Relaxed surfaces of TiAlO3 (R32)

Miller indices refer to the conventional cell with roughly a = 5.0 Å, c = 13.3 Å. A slab's termination, or an adsorbate's site, needn't be the most stable one. Unless it was free, the lattice is the bulk crystal's, which may come from another functional.

A (01-12) slab (6 Al, 18 O and 6 Ti atoms, net moment 6 μB), relaxed in r2SCAN:
30
Lattice="5.0466 0 0 0 5.2195 0 0 0 24.29" pbc="T T F"
O 0.889 0.624 7.472
O 1.726 3.179 7.522
Ti 0.123 4.06 7.876
Al 2.376 1.484 7.974
O 3.918 2.575 8.356
O 3.392 5.207 8.423
Ti 5.011 1.095 9.203
Al 2.539 3.731 9.221
O 1.829 1.912 9.673
O 0.837 4.415 9.727
O 3.387 3.682 10.901
O 4.333 0.988 11.091
Al 0.006 4.396 11.412
Ti 2.546 1.788 11.481
O 1.416 0.305 12.145
O 0.877 2.914 12.145
Ti 2.546 4.041 12.809
Al 0.006 1.433 12.877
O 4.333 4.841 13.199
O 3.387 2.147 13.389
O 0.837 1.414 14.563
O 1.829 3.917 14.617
Al 2.539 2.098 15.069
Ti 5.011 4.734 15.087
O 3.392 0.622 15.867
O 3.918 3.254 15.934
Al 2.376 4.344 16.316
Ti 0.123 1.769 16.414
O 1.726 2.65 16.767
O 0.889 5.205 16.818

A (0001) slab (6 Al, 18 O and 6 Ti atoms, net moment 6 μB), relaxed in r2SCAN with the first 12 atoms held:
30
Lattice="4.9685 0 0 2.4055 4.3473 0 0 0 27.4182" pbc="T T F"
Ti 0.124 0.082 11.273
Al 5.019 2.955 11.748
O 3.434 0.062 12.61
O 0.907 1.501 12.591
O 3.355 2.987 12.601
Al 2.577 1.515 13.453
Ti 0.087 0.06 13.929
O 1.865 0.269 14.804
O 4.032 1.547 14.795
O 1.868 2.741 14.8
Ti 5.076 3.001 15.67
Al 2.597 1.527 16.146
Al 0.087 0.06 8.079
O 3.356 0.026 8.167
O 0.874 1.571 8.191
O 3.386 2.956 8.189
Al 5.005 2.966 9.052
Ti 2.533 1.508 9.38
O 4.3 1.687 10.393
O 6.462 2.997 10.374
O 4.282 4.218 10.386
O 3.468 0.083 16.994
O 0.93 1.537 17.009
O 3.408 2.988 17.009
Al 0.153 0.093 18.001
Ti 5.052 2.985 18.258
O 1.677 0.053 19.174
O 4.389 1.417 19.196
O 1.775 3.14 19.178
Ti 2.612 1.564 19.697

A (10-14) slab (16 Al, 48 O and 16 Ti atoms, net moment 12 μB), relaxed in r2SCAN:
80
Lattice="7.2382 0 0 0 10.0932 0 0 0 25.102" pbc="T T F"
O 0.461 1.598 7.385
O 3.876 3.552 7.468
O 4.807 0.661 7.98
Ti 6.919 0.197 8.133
O 5.026 5.741 8.097
O 1.746 9.281 8.142
O 1.423 4.355 8.241
Al 3.209 4.966 8.43
O 6.619 8.255 8.507
Al 3.203 0.042 8.61
Ti 4.548 2.474 8.649
Ti 6.772 5.046 8.556
Al 1.054 2.608 8.735
Ti 4.786 7.501 8.85
O 2.721 6.763 8.889
Al 1.14 7.802 8.932
O 2.669 1.703 9.079
O 6.376 3.201 9.08
O 0.095 0.961 9.941
O 0.211 6.258 9.892
O 3.819 4.178 9.985
O 3.896 9.192 9.987
O 1.146 3.155 10.624
O 1.143 8.334 10.694
O 4.874 1.679 10.77
O 5.012 6.777 10.818
Al 6.563 2.483 10.895
Ti 3.004 2.544 10.994
Ti 3.07 7.553 10.974
Al 6.676 7.521 11.168
Ti 0.767 0.024 11.485
Al 4.46 0.001 11.511
Ti 0.801 5.005 11.455
Al 4.451 5.029 11.496
O 6.124 4.197 11.649
O 6.13 9.205 11.69
O 2.587 0.714 11.804
O 2.633 5.774 11.775
O 7.164 1.636 12.484
O 3.607 3.619 12.545
O 0.074 6.682 12.618
O 3.631 8.666 12.557
O 4.605 0.727 13.327
O 4.651 5.761 13.298
O 1.108 4.158 13.412
O 1.114 9.243 13.453
Al 2.778 5.047 13.591
Ti 6.472 5.071 13.617
Al 2.787 10.076 13.606
Ti 6.438 10.051 13.647
Al 0.562 2.474 13.934
Ti 4.169 2.506 14.128
Ti 4.234 7.591 14.108
Al 0.675 7.529 14.207
O 2.226 1.731 14.284
O 2.364 6.725 14.332
O 6.095 3.287 14.408
O 6.092 8.201 14.478
O 3.342 4.146 15.115
O 3.419 9.224 15.117
O 7.027 1.212 15.21
O 7.143 6.008 15.161
O 4.569 6.75 16.023
O 0.862 8.247 16.022
O 4.517 1.717 16.213
Al 6.099 2.756 16.17
Ti 2.452 2.454 16.252
Al 6.184 7.655 16.367
Ti 0.466 -0.001 16.547
Al 4.035 5.089 16.492
Ti 2.69 7.52 16.453
O 0.619 3.209 16.595
Al 4.029 10.012 16.672
O 5.815 9.401 16.861
O 2.212 0.694 17.005
O 5.493 4.234 16.96
Ti 0.319 5.243 16.969
O 2.432 5.708 17.122
O 3.363 8.599 17.634
O 6.777 6.644 17.717

A (11-23) slab (10 Al, 30 O and 10 Ti atoms, net moment 8 μB), relaxed in r2SCAN with the first 13 atoms held:
50
Lattice="5.2195 0 0 2.3051 8.385 0 0 0 25.3398" pbc="T T F"
Ti 4.698 1.747 11.478
Al 6.652 7.248 11.691
O 4.843 7.752 12.288
Al 2.091 4.051 12.534
O 3.9 4.833 12.549
O 3.219 2.457 12.589
Ti 1.74 1.148 12.737
O 5.058 0.192 12.826
O 5.829 2.947 12.822
O 6.6 5.77 12.85
Ti 4.698 6.303 13.649
Al 4.347 3.419 13.861
O 2.538 3.923 14.459
Al 3.693 6.7 7.573
O 1.959 7.045 8.002
O 5.409 1.765 8.24
O 6.116 4.128 8.349
Ti 4.059 0.438 8.417
O 2.999 2.263 8.411
Al 4.425 3.33 8.437
O 3.636 5.056 8.484
O 4.551 7.887 8.554
Ti 1.733 5.517 9.225
Al 1.511 2.565 9.308
O 4.732 3.265 10.263
O 3.907 0.294 10.405
O 5.533 6.239 10.414
Al 4.403 7.905 10.36
Ti 3.972 5.017 10.615
O 1.377 1.236 10.66
O 2.137 4.057 10.661
O 2.92 6.779 10.663
Al 5.021 0.277 14.698
O 1.597 1.077 14.702
O 3.24 7.039 14.734
O 5.08 4.741 14.94
Ti 1.744 5.729 14.871
O 5.853 7.526 14.951
O 4.296 1.954 15.052
Ti 2.359 2.616 16.009
Al 4.401 8.053 15.964
O 0.285 0.11 16.611
Al 5.027 4.739 16.762
O 6.656 5.615 16.884
O 2.823 0.94 17.025
O 6.053 3.103 16.995
Ti 4.534 1.863 17.106
O 3.64 3.654 17.144
O 4.253 6.461 17.164
Ti 2.507 6.886 17.639
